Relaxed surfaces of TcSc17Mo3O35F (P1)

Miller indices refer to the conventional cell with roughly a = 9.2 Å, b = 9.3 Å, c = 8.7 Å, alpha = 90.3°, beta = 89.5°, gamma = 119.6°. A slab's termination, or an adsorbate's site, needn't be the most stable one. Unless it was free, the lattice is the bulk crystal's, which may come from another functional.

A (001) slab (2 F, 6 Mo, 70 O, 34 Sc and 2 Tc atoms, net moment 2 μB), relaxed in r2SCAN with the first 51 atoms held:
114
Lattice="9.2473 0 0 -4.5635 8.0343 0 0 0 31.5178" pbc="T T F"
O 1.995 5.208 11.939
O -0.713 7.119 11.908
O -1.053 3.81 11.958
O 7.65 0.275 12.321
O 1.07 1.348 12.42
O 5.318 6.427 12.355
O 4.078 4.151 13.241
O 3.723 1.407 13.267
O 6.333 2.416 13.267
O 1.21 6.972 13.731
O 0.856 3.655 13.798
O -1.788 5.58 13.761
Sc 2.233 5.172 14.028
Sc -0.761 7.375 14.041
Sc -1.274 3.642 14.073
Sc 7.098 0.383 14.341
Mo 4.682 2.705 14.309
Sc 1.388 1.77 14.481
Sc 5.561 6.065 14.466
O 3.612 6.563 14.778
O -2.64 7.865 14.809
O -0.731 1.763 14.929
O 5.365 1.253 15.344
O 5.731 3.999 15.276
O 3.145 2.875 15.371
O 1.73 5.194 16.147
O -0.858 4.197 16.15
O -0.477 6.995 16.158
F 7.239 0.031 16.576
O 5.539 6.286 16.629
O 1.202 1.6 16.651
Sc 3.502 6.206 16.941
Sc -2.322 7.759 16.934
Tc -0.685 2.033 17.029
Mo 0.13 5.414 17.191
Sc 5.397 0.674 17.419
Sc 6.129 4.408 17.379
Sc 2.551 3.012 17.465
O 6.648 2.414 17.612
O 3.522 1.185 17.732
O 4.014 4.4 17.672
O -1.489 5.625 18.212
O 1.055 6.752 18.233
O 0.786 4.016 18.282
O -0.509 1.646 18.985
O 3.747 6.741 18.962
O -2.883 7.879 19.021
O 5.432 1.014 19.535
O 5.899 4.197 19.489
O 2.855 2.955 19.561
Sc 6.908 2.392 19.862
O -0.434 7.031 7.522
O -1.166 4.108 7.603
O 1.766 4.974 7.562
F 2.639 7.97 7.682
O 5.486 6.3 7.875
O 0.978 1.668 7.969
Mo 0.194 5.424 8.323
Sc 3.543 6.223 8.333
Sc -2.253 7.531 8.435
Tc -0.589 2.448 8.544
Sc 5.446 0.568 8.742
Sc 6.18 4.456 8.719
O 6.619 2.38 8.825
Sc 2.487 2.989 8.809
O 3.528 1.221 8.874
O 4.023 4.311 8.863
O -1.584 5.749 9.502
O 1.105 6.7 9.543
O 0.574 3.743 9.566
O -0.694 1.431 10.252
O 3.787 6.622 10.279
O -2.84 7.945 10.352
O 5.382 0.974 10.795
O 2.804 2.949 10.831
O 5.877 4.163 10.776
Sc 3.318 0.994 11.219
Sc 6.85 2.336 11.206
Sc 3.941 4.724 11.182
Mo -4.49 8.021 11.369
Sc -2.044 5.616 11.589
Sc 1.368 7.113 11.575
Sc 0.934 3.405 11.703
Sc 3.977 4.739 19.919
Mo 0.097 0.009 19.993
Sc 3.354 1.041 19.953
Sc -2.02 5.605 20.324
Sc 1.402 7.17 20.31
Sc 1 3.434 20.375
O -0.985 3.813 20.618
O 2.059 5.26 20.621
O -0.698 7.144 20.6
O 7.702 0.252 21.007
O 5.389 6.477 21.024
O 1.089 1.38 21.061
O 3.66 1.407 22.002
O 6.399 2.424 21.952
O 4.148 4.267 21.97
O 0.933 3.721 22.503
O -1.732 5.541 22.474
O 1.193 6.977 22.474
Sc -0.797 7.452 22.648
Sc -1.241 3.543 22.667
Sc 2.383 5.189 22.653
Sc 7.224 0.415 23.05
Sc 1.459 1.701 23.071
Sc 5.519 6.073 23.07
Mo 4.747 2.725 23.269
O -0.568 1.754 23.496
O 3.624 6.652 23.475
O -2.676 7.796 23.498
O 5.407 1.23 24.031
O 3.133 2.927 24.036
O 5.779 4.033 23.987

A (001) slab (2 F, 6 Mo, 70 O, 34 Sc and 2 Tc atoms, net moment 4.7 μB), relaxed in r2SCAN with the first 55 atoms held:
114
Lattice="9.2473 0 0 -4.5635 8.0343 0 0 0 31.6146" pbc="T T F"
Sc 1.388 1.77 11.666
Sc 5.561 6.065 11.651
O 3.612 6.563 11.964
O -2.64 7.865 11.994
O -0.731 1.763 12.114
O 5.365 1.253 12.529
O 5.731 3.999 12.462
O 3.145 2.875 12.556
O -0.858 4.197 13.336
O 1.73 5.194 13.333
O -0.477 6.995 13.344
F 7.239 0.031 13.761
O 1.202 1.6 13.837
O 5.539 6.286 13.815
Sc 3.502 6.206 14.127
Sc -2.322 7.759 14.119
Tc -0.685 2.033 14.214
Mo 0.13 5.414 14.377
Sc 5.397 0.674 14.604
Sc 6.129 4.408 14.564
Sc 2.551 3.012 14.65
O 6.648 2.414 14.798
O 3.522 1.185 14.918
O 4.014 4.4 14.858
O -1.489 5.625 15.397
O 1.055 6.752 15.418
O 0.786 4.016 15.467
O 3.747 6.741 16.147
O -0.509 1.646 16.171
O -2.883 7.879 16.206
O 5.432 1.014 16.721
O 2.855 2.955 16.746
O 5.899 4.197 16.675
Sc 6.908 2.392 17.047
Sc 3.954 4.773 17.039
Sc 3.346 1.007 17.081
Mo 0.109 0.012 17.216
Sc 0.969 3.401 17.542
Sc -2.028 5.635 17.494
Sc 1.425 7.15 17.452
O -1.008 3.834 17.841
O 2.04 5.232 17.822
O -0.668 7.143 17.791
O 7.694 0.299 18.204
O 5.362 6.451 18.237
O 1.115 1.372 18.302
O 6.377 2.44 19.15
O 4.122 4.175 19.124
O 3.767 1.431 19.15
O -1.744 5.603 19.644
O 1.254 6.996 19.614
O 0.9 3.679 19.681
Sc 2.277 5.196 19.911
Sc -0.717 7.399 19.924
Sc -1.23 3.665 19.955
O -0.557 1.54 7.537
O 3.766 6.744 7.521
O -2.86 7.874 7.516
O 5.363 0.991 8
O 2.871 2.967 8.024
O 5.851 4.147 8.03
Mo 0.081 0.013 8.272
Sc 3.362 1.044 8.446
Sc 3.939 4.681 8.449
Sc 6.813 2.36 8.451
Sc 1.417 7.215 8.844
Sc 0.997 3.293 8.904
Sc -2.153 5.61 8.879
O 1.942 5.239 9.044
O -0.699 7.065 9.025
O -0.978 3.828 9.07
O 7.637 0.28 9.537
O 1.092 1.337 9.608
O 5.35 6.514 9.574
O 3.739 1.367 10.455
O 6.378 2.467 10.46
O 4.028 4.204 10.454
O -1.792 5.56 10.935
O 1.201 6.988 10.907
O 0.885 3.65 10.968
Sc -1.239 3.633 11.237
Sc 2.244 5.185 11.2
Sc -0.773 7.38 11.216
Sc 7.154 0.371 11.499
Mo 4.699 2.701 11.549
Sc 7.152 0.434 20.166
Mo 4.744 2.729 20.154
Sc 1.449 1.806 20.355
Sc 5.595 6.117 20.395
O -2.585 7.899 20.689
O -0.714 1.769 20.847
O 3.598 6.663 20.789
O 3.174 2.818 21.23
O 5.773 4.114 21.16
O 5.567 1.234 21.256
O -0.805 4.132 21.995
O -0.422 7.095 22.043
O 1.858 5.02 22.071
O 1.245 1.633 22.521
O -3.633 6.403 22.59
Sc -2.203 7.861 22.739
Tc -0.557 2.405 22.841
Sc 3.409 6.258 22.857
Sc 5.482 0.808 23.218
Sc 2.591 3.13 23.202
Sc 6.099 4.459 23.156
Mo 0.19 5.529 23.191
F 8.156 0.303 23.257
O 6.752 2.527 23.479
O 4.099 4.478 23.626
O 3.632 1.312 23.655
O 1.487 6.847 23.805
O 0.617 3.668 24.008
O -1.398 5.645 24.027
